Relaxed crystal structures

RbMgF3 (Pm-3m), relaxed in r2SCAN:
{"group": "Pm-3m", "cell": {"a": 4.06}, "sites": [["Rb", "1a", 0, 0, 0], ["Mg", "1b", 0.5, 0.5, 0.5], ["F", "3c", 0, 0.5, 0.5]]}

TlMgF3 (Pm-3m), relaxed in r2SCAN:
{"group": "Pm-3m", "cell": {"a": 4.08}, "sites": [["Tl", "1a", 0, 0, 0], ["Mg", "1b", 0.5, 0.5, 0.5], ["F", "3c", 0, 0.5, 0.5]]}

Tl2MgF4 (I4/mmm), relaxed in r2SCAN:
{"group": "I4/mmm", "cell": {"a": 4.001, "c": 14.272}, "sites": [["Tl", "4e", 0, 0, 0.3493], ["Mg", "2a", 0, 0, 0], ["F", "4c", 0, 0.5, 0], ["F", "4e", 0, 0, 0.1385]]}

Tl2MgF4 (I4/mmm), relaxed in HSE06:
{"group": "I4/mmm", "cell": {"a": 4.029, "c": 14.812}, "sites": [["Tl", "4e", 0, 0, 0.3532], ["Mg", "2a", 0, 0, 0], ["F", "4c", 0, 0.5, 0], ["F", "4e", 0, 0, 0.1335]]}

Pb2MgF6 (I4/mmm), relaxed in r2SCAN:
{"group": "I4/mmm", "cell": {"a": 3.899, "c": 15.912}, "sites": [["Pb", "4e", 0, 0, 0.3462], ["Mg", "2a", 0, 0, 0], ["F", "4c", 0, 0.5, 0], ["F", "4e", 0, 0, 0.1237], ["F", "4d", 0, 0.5, 0.25]]}

Tl3Mg2F7 (I4/mmm), relaxed in r2SCAN:
{"group": "I4/mmm", "cell": {"a": 4.035, "c": 22.397}, "sites": [["Tl", "2b", 0, 0, 0.5], ["Tl", "4e", 0, 0, 0.3127], ["Mg", "4e", 0, 0, 0.0916], ["F", "2a", 0, 0, 0], ["F", "8g", 0, 0.5, 0.0926], ["F", "4e", 0, 0, 0.1795]]}

Pb2MgF6 (Fmm2), relaxed in r2SCAN:
{"group": "Fmm2", "cell": {"a": 5.523, "b": 15.956, "c": 5.574}, "sites": [["Pb", "8c", 0, 0.3462, 0.05], ["Mg", "4a", 0, 0, 0.0047], ["F", "8d", 0.2547, 0, 0.247], ["F", "8c", 0, 0.1232, 0.9923], ["F", "8b", 0.25, 0.25, 0.2686]]}

Pb2MgF6 (P-3), relaxed in r2SCAN:
{"group": "P-3", "cell": {"a": 5.768, "c": 4.198}, "sites": [["Pb", "2d", "1/3", "2/3", 0.7294], ["Mg", "1a", 0, 0, 0], ["F", "6g", 0.2356, 0.8932, 0.2342]]}

RbTl4F5 (I4/m), relaxed in r2SCAN:
{"group": "I4/m", "cell": {"a": 8.836, "c": 5.578}, "sites": [["Rb", "2a", 0, 0, 0], ["Tl", "8h", 0.2, 0.4032, 0], ["F", "2b", 0, 0, 0.5], ["F", "8h", 0.0912, 0.6918, 0]]}

TlF (Fm-3m), relaxed in r2SCAN:
{"group": "Fm-3m", "cell": {"a": 5.566}, "sites": [["Tl", "4a", 0, 0, 0], ["F", "4b", 0.5, 0.5, 0.5]]}

Tl3Mg2F7 (Cmmm), relaxed in r2SCAN:
{"group": "Cmmm", "cell": {"a": 4.035, "b": 22.84, "c": 4}, "sites": [["Tl", "2c", 0.5, 0, 0.5], ["Tl", "4j", 0, 0.3162, 0.5], ["Mg", "4i", 0, 0.0903, 0], ["F", "2a", 0, 0, 0], ["F", "4i", 0, 0.4088, 0], ["F", "4j", 0, 0.091, 0.5], ["F", "4i", 0, 0.1762, 0]]}

Tl3Mg2F7 (I4/mmm), relaxed in r2SCAN:
{"group": "I4/mmm", "cell": {"a": 3.95, "c": 27.691}, "sites": [["Tl", "2b", 0, 0, 0.5], ["Tl", "4e", 0, 0, 0.3045], ["Mg", "4e", 0, 0, 0.0725], ["F", "2a", 0, 0, 0], ["F", "8g", 0, 0.5, 0.0777], ["F", "4d", 0, 0.5, 0.25]]}
